Relaxed structures: HfFeB4

In HfFeB4, one B atom in 16 (site 2 of 3) was replaced by N, S or Ga. All runs used one cell of 24 atoms, in which the atoms and the lattice relaxed.

HfFeB4 (Cmmm), relaxed in SG4 (VASP):
{"group": "Cmmm", "cell": {"a": 7.044, "b": 9.002, "c": 3.194}, "sites": [["B", "4h", 0.122, 0, 0.5], ["B", "4j", 0, 0.4074, 0.5], ["B", "8q", 0.2242, 0.3418, 0.5], ["Fe", "4g", 0.1808, 0.5, 0], ["Hf", "4i", 0, 0.2005, 0]]}

HfFeB4 (Cmmm), relaxed in r2SCAN+SOC (our DFT code):
{"group": "Cmmm", "cell": {"a": 7.067, "b": 9.02, "c": 3.218}, "sites": [["B", "4h", 0.1219, 0, 0.5], ["B", "4j", 0, 0.4076, 0.5], ["B", "8q", 0.2235, 0.3418, 0.5], ["Fe", "4g", 0.1819, 0.5, 0], ["Hf", "4i", 0, 0.2003, 0]]}

HfFeB4 (Cmmm), relaxed in HSE06 (our DFT code):
{"group": "Cmmm", "cell": {"a": 7.062, "b": 9.001, "c": 3.211}, "sites": [["B", "4h", 0.1226, 0, 0.5], ["B", "4j", 0, 0.4079, 0.5], ["B", "8q", 0.2237, 0.3426, 0.5], ["Fe", "4g", 0.1817, 0.5, 0], ["Hf", "4i", 0, 0.2003, 0]]}

N substituting for B (site 2 of 3) in HfFeB4 (Cmmm), 1 in 16, relaxed in r2SCAN (our DFT code):
{"group": "Imm2", "cell": {"a": 6.591, "b": 6.995, "c": 8.925}, "sites": [["B", "2a", 0, 0, 0.6738], ["B", "2b", 0, 0.5, 0.15], ["B", "2b", 0, 0.5, 0.3398], ["B", "4d", 0, 0.1201, 0.2495], ["B", "4d", 0, 0.2081, 0.9026], ["B", "4d", 0, 0.2211, 0.5959], ["B", "4d", 0, 0.268, 0.0868], ["B", "4d", 0, 0.2735, 0.4103], ["B", "4d", 0, 0.3756, 0.7538], ["Fe", "8e", 0.2377, 0.3119, 0.2468], ["Hf", "4c", 0.2409, 0.5, 0.5556], ["Hf", "4c", 0.248, 0, 0.4493], ["N", "2a", 0, 0, 0.8419]]}

N substituting for B (site 2 of 3) in HfFeB4 (Cmmm), 1 in 16, relaxed in PBEsol (our DFT code):
{"group": "Imm2", "cell": {"a": 6.537, "b": 6.981, "c": 8.904}, "sites": [["B", "2a", 0, 0, 0.65], ["B", "2a", 0, 0, 0.8401], ["B", "2b", 0, 0.5, 0.1741], ["B", "4d", 0, 0.1243, 0.2535], ["B", "4d", 0, 0.2269, 0.9104], ["B", "4d", 0, 0.2319, 0.5869], ["B", "4d", 0, 0.2785, 0.0962], ["B", "4d", 0, 0.292, 0.4023], ["B", "4d", 0, 0.3798, 0.7496], ["Fe", "8e", 0.2377, 0.187, 0.7469], ["Hf", "4c", 0.2418, 0, 0.0545], ["Hf", "4c", 0.2482, 0.5, 0.9495], ["N", "2b", 0, 0.5, 0.3426]]}

N substituting for B (site 2 of 3) in HfFeB4 (Cmmm), 1 in 16, relaxed in SG4 (VASP):
{"group": "Imm2", "cell": {"a": 6.534, "b": 6.977, "c": 8.896}, "sites": [["B", "2a", 0, 0, 0.6741], ["B", "2b", 0, 0.5, 0.15], ["B", "2b", 0, 0.5, 0.3403], ["B", "4d", 0, 0.1202, 0.2496], ["B", "4d", 0, 0.2085, 0.9024], ["B", "4d", 0, 0.2216, 0.5961], ["B", "4d", 0, 0.2682, 0.0869], ["B", "4d", 0, 0.2731, 0.4104], ["B", "4d", 0, 0.376, 0.7533], ["Fe", "8e", 0.2382, 0.3132, 0.247], ["Hf", "4c", 0.2422, 0.5, 0.5541], ["Hf", "4c", 0.2482, 0, 0.4496], ["N", "2a", 0, 0, 0.843]]}

N substituting for B (site 2 of 3) in HfFeB4 (Cmmm), 1 in 16, relaxed in r2SCAN+SOC (our DFT code):
{"group": "Imm2", "cell": {"a": 6.588, "b": 6.994, "c": 8.924}, "sites": [["B", "2a", 0, 0, 0.6736], ["B", "2b", 0, 0.5, 0.15], ["B", "2b", 0, 0.5, 0.3398], ["B", "4d", 0, 0.1201, 0.2495], ["B", "4d", 0, 0.208, 0.9026], ["B", "4d", 0, 0.2212, 0.5959], ["B", "4d", 0, 0.2679, 0.0868], ["B", "4d", 0, 0.2735, 0.4103], ["B", "4d", 0, 0.3756, 0.7538], ["Fe", "8e", 0.2377, 0.3119, 0.2468], ["Hf", "4c", 0.2407, 0.5, 0.5557], ["Hf", "4c", 0.248, 0, 0.4493], ["N", "2a", 0, 0, 0.8417]]}

N substituting for B (site 2 of 3) in HfFeB4 (Cmmm), 1 in 16, relaxed in HSE06 (our DFT code):
{"group": "Imm2", "cell": {"a": 6.555, "b": 6.978, "c": 8.92}, "sites": [["B", "2a", 0, 0, 0.6509], ["B", "2a", 0, 0, 0.8392], ["B", "2b", 0, 0.5, 0.1744], ["B", "4d", 0, 0.1246, 0.2533], ["B", "4d", 0, 0.2269, 0.9095], ["B", "4d", 0, 0.232, 0.5878], ["B", "4d", 0, 0.2789, 0.0959], ["B", "4d", 0, 0.2916, 0.4022], ["B", "4d", 0, 0.3788, 0.749], ["Fe", "8e", 0.2396, 0.1881, 0.7474], ["Hf", "4c", 0.2416, 0, 0.0547], ["Hf", "4c", 0.2481, 0.5, 0.9494], ["N", "2b", 0, 0.5, 0.3419]]}

S substituting for B (site 2 of 3) in HfFeB4 (Cmmm), 1 in 16, relaxed in r2SCAN (our DFT code):
{"group": "Imm2", "cell": {"a": 6.516, "b": 7.206, "c": 9.074}, "sites": [["B", "2a", 0, 0, 0.6587], ["B", "2a", 0, 0, 0.8444], ["B", "2b", 0, 0.5, 0.1479], ["B", "4d", 0, 0.1201, 0.2467], ["B", "4d", 0, 0.2221, 0.5917], ["B", "4d", 0, 0.2232, 0.9083], ["B", "4d", 0, 0.2459, 0.4062], ["B", "4d", 0, 0.276, 0.0913], ["B", "4d", 0, 0.3784, 0.7495], ["Fe", "8e", 0.2469, 0.1845, 0.75], ["Hf", "4c", 0.2442, 0, 0.0601], ["Hf", "4c", 0.248, 0.5, 0.9462], ["S", "2b", 0, 0.5, 0.3488]]}

S substituting for B (site 2 of 3) in HfFeB4 (Cmmm), 1 in 16, relaxed in PBEsol (our DFT code):
{"group": "Imm2", "cell": {"a": 6.471, "b": 7.177, "c": 9.052}, "sites": [["B", "2a", 0, 0, 0.6583], ["B", "2a", 0, 0, 0.8444], ["B", "2b", 0, 0.5, 0.1474], ["B", "4d", 0, 0.1203, 0.2466], ["B", "4d", 0, 0.2234, 0.5923], ["B", "4d", 0, 0.2239, 0.9081], ["B", "4d", 0, 0.2467, 0.4064], ["B", "4d", 0, 0.2751, 0.0916], ["B", "4d", 0, 0.3784, 0.7497], ["Fe", "8e", 0.247, 0.1832, 0.7502], ["Hf", "4c", 0.2446, 0, 0.0591], ["Hf", "4c", 0.2482, 0.5, 0.9467], ["S", "2b", 0, 0.5, 0.3481]]}

S substituting for B (site 2 of 3) in HfFeB4 (Cmmm), 1 in 16, relaxed in SG4 (VASP):
{"group": "Imm2", "cell": {"a": 6.469, "b": 7.171, "c": 9.046}, "sites": [["B", "2a", 0, 0, 0.6581], ["B", "2a", 0, 0, 0.8444], ["B", "2b", 0, 0.5, 0.1474], ["B", "4d", 0, 0.1201, 0.2467], ["B", "4d", 0, 0.2237, 0.5923], ["B", "4d", 0, 0.224, 0.9082], ["B", "4d", 0, 0.247, 0.4065], ["B", "4d", 0, 0.275, 0.0916], ["B", "4d", 0, 0.3786, 0.7498], ["Fe", "8e", 0.2468, 0.1833, 0.7502], ["Hf", "4c", 0.2446, 0, 0.0588], ["Hf", "4c", 0.2482, 0.5, 0.9469], ["S", "2b", 0, 0.5, 0.3481]]}

S substituting for B (site 2 of 3) in HfFeB4 (Cmmm), 1 in 16, relaxed in r2SCAN+SOC (our DFT code):
{"group": "Imm2", "cell": {"a": 6.513, "b": 7.205, "c": 9.072}, "sites": [["B", "2a", 0, 0, 0.6587], ["B", "2a", 0, 0, 0.8445], ["B", "2b", 0, 0.5, 0.1479], ["B", "4d", 0, 0.1201, 0.2466], ["B", "4d", 0, 0.2221, 0.5917], ["B", "4d", 0, 0.2232, 0.9084], ["B", "4d", 0, 0.2457, 0.4062], ["B", "4d", 0, 0.276, 0.0913], ["B", "4d", 0, 0.3784, 0.7494], ["Fe", "8e", 0.247, 0.1845, 0.75], ["Hf", "4c", 0.2442, 0, 0.0601], ["Hf", "4c", 0.248, 0.5, 0.9462], ["S", "2b", 0, 0.5, 0.3489]]}

S substituting for B (site 2 of 3) in HfFeB4 (Cmmm), 1 in 16, relaxed in HSE06 (our DFT code):
{"group": "Imm2", "cell": {"a": 6.467, "b": 7.204, "c": 9.069}, "sites": [["B", "2a", 0, 0, 0.6594], ["B", "2a", 0, 0, 0.8443], ["B", "2b", 0, 0.5, 0.1481], ["B", "4d", 0, 0.1202, 0.2465], ["B", "4d", 0, 0.222, 0.5921], ["B", "4d", 0, 0.2234, 0.908], ["B", "4d", 0, 0.2446, 0.4054], ["B", "4d", 0, 0.2763, 0.0917], ["B", "4d", 0, 0.3776, 0.7498], ["Fe", "8e", 0.2491, 0.1842, 0.7505], ["Hf", "4c", 0.2454, 0, 0.059], ["Hf", "4c", 0.2479, 0.5, 0.9465], ["S", "2b", 0, 0.5, 0.3485]]}

Ga substituting for B (site 2 of 3) in HfFeB4 (Cmmm), 1 in 16, relaxed in r2SCAN (our DFT code):
{"group": "Imm2", "cell": {"a": 6.535, "b": 7.231, "c": 9.185}, "sites": [["B", "2a", 0, 0, 0.663], ["B", "2a", 0, 0, 0.8445], ["B", "2b", 0, 0.5, 0.1392], ["B", "4d", 0, 0.1224, 0.2483], ["B", "4d", 0, 0.2174, 0.5923], ["B", "4d", 0, 0.2209, 0.9073], ["B", "4d", 0, 0.2441, 0.4102], ["B", "4d", 0, 0.2769, 0.0897], ["B", "4d", 0, 0.3793, 0.751], ["Fe", "8e", 0.2434, 0.1895, 0.7454], ["Ga", "2b", 0, 0.5, 0.35], ["Hf", "4c", 0.2401, 0, 0.0635], ["Hf", "4c", 0.249, 0.5, 0.9486]]}

Ga substituting for B (site 2 of 3) in HfFeB4 (Cmmm), 1 in 16, relaxed in PBEsol (our DFT code):
{"group": "Imm2", "cell": {"a": 6.482, "b": 7.21, "c": 9.167}, "sites": [["B", "2a", 0, 0, 0.6624], ["B", "2a", 0, 0, 0.8447], ["B", "2b", 0, 0.5, 0.1397], ["B", "4d", 0, 0.1226, 0.248], ["B", "4d", 0, 0.2191, 0.5924], ["B", "4d", 0, 0.2218, 0.9073], ["B", "4d", 0, 0.2432, 0.4098], ["B", "4d", 0, 0.2761, 0.0904], ["B", "4d", 0, 0.3791, 0.7509], ["Fe", "8e", 0.243, 0.1881, 0.7452], ["Ga", "2b", 0, 0.5, 0.3509], ["Hf", "4c", 0.2401, 0, 0.0631], ["Hf", "4c", 0.2488, 0.5, 0.9489]]}

Ga substituting for B (site 2 of 3) in HfFeB4 (Cmmm), 1 in 16, relaxed in SG4 (VASP):
{"group": "Imm2", "cell": {"a": 6.482, "b": 7.205, "c": 9.16}, "sites": [["B", "2a", 0, 0, 0.6622], ["B", "2a", 0, 0, 0.8448], ["B", "2b", 0, 0.5, 0.1396], ["B", "4d", 0, 0.1224, 0.2481], ["B", "4d", 0, 0.2194, 0.5924], ["B", "4d", 0, 0.2219, 0.9074], ["B", "4d", 0, 0.2434, 0.4099], ["B", "4d", 0, 0.276, 0.0904], ["B", "4d", 0, 0.3793, 0.751], ["Fe", "8e", 0.2431, 0.1881, 0.7453], ["Ga", "2b", 0, 0.5, 0.3508], ["Hf", "4c", 0.24, 0, 0.0628], ["Hf", "4c", 0.2488, 0.5, 0.9489]]}

Ga substituting for B (site 2 of 3) in HfFeB4 (Cmmm), 1 in 16, relaxed in r2SCAN+SOC (our DFT code):
{"group": "Imm2", "cell": {"a": 6.532, "b": 7.231, "c": 9.184}, "sites": [["B", "2a", 0, 0, 0.663], ["B", "2a", 0, 0, 0.8446], ["B", "2b", 0, 0.5, 0.1391], ["B", "4d", 0, 0.1224, 0.2483], ["B", "4d", 0, 0.2175, 0.5923], ["B", "4d", 0, 0.2209, 0.9073], ["B", "4d", 0, 0.244, 0.4101], ["B", "4d", 0, 0.2769, 0.0897], ["B", "4d", 0, 0.3793, 0.751], ["Fe", "8e", 0.2435, 0.1895, 0.7454], ["Ga", "2b", 0, 0.5, 0.3502], ["Hf", "4c", 0.2402, 0, 0.0636], ["Hf", "4c", 0.249, 0.5, 0.9486]]}

Ga substituting for B (site 2 of 3) in HfFeB4 (Cmmm), 1 in 16, relaxed in HSE06 (our DFT code):
{"group": "Imm2", "cell": {"a": 6.519, "b": 7.218, "c": 9.177}, "sites": [["B", "2a", 0, 0, 0.6631], ["B", "2a", 0, 0, 0.8437], ["B", "2b", 0, 0.5, 0.1393], ["B", "4d", 0, 0.1227, 0.2485], ["B", "4d", 0, 0.2181, 0.593], ["B", "4d", 0, 0.2215, 0.9062], ["B", "4d", 0, 0.2442, 0.4097], ["B", "4d", 0, 0.2768, 0.0901], ["B", "4d", 0, 0.3782, 0.7511], ["Fe", "8e", 0.244, 0.1892, 0.7455], ["Ga", "2b", 0, 0.5, 0.3497], ["Hf", "4c", 0.2401, 0, 0.064], ["Hf", "4c", 0.2493, 0.5, 0.9486]]}
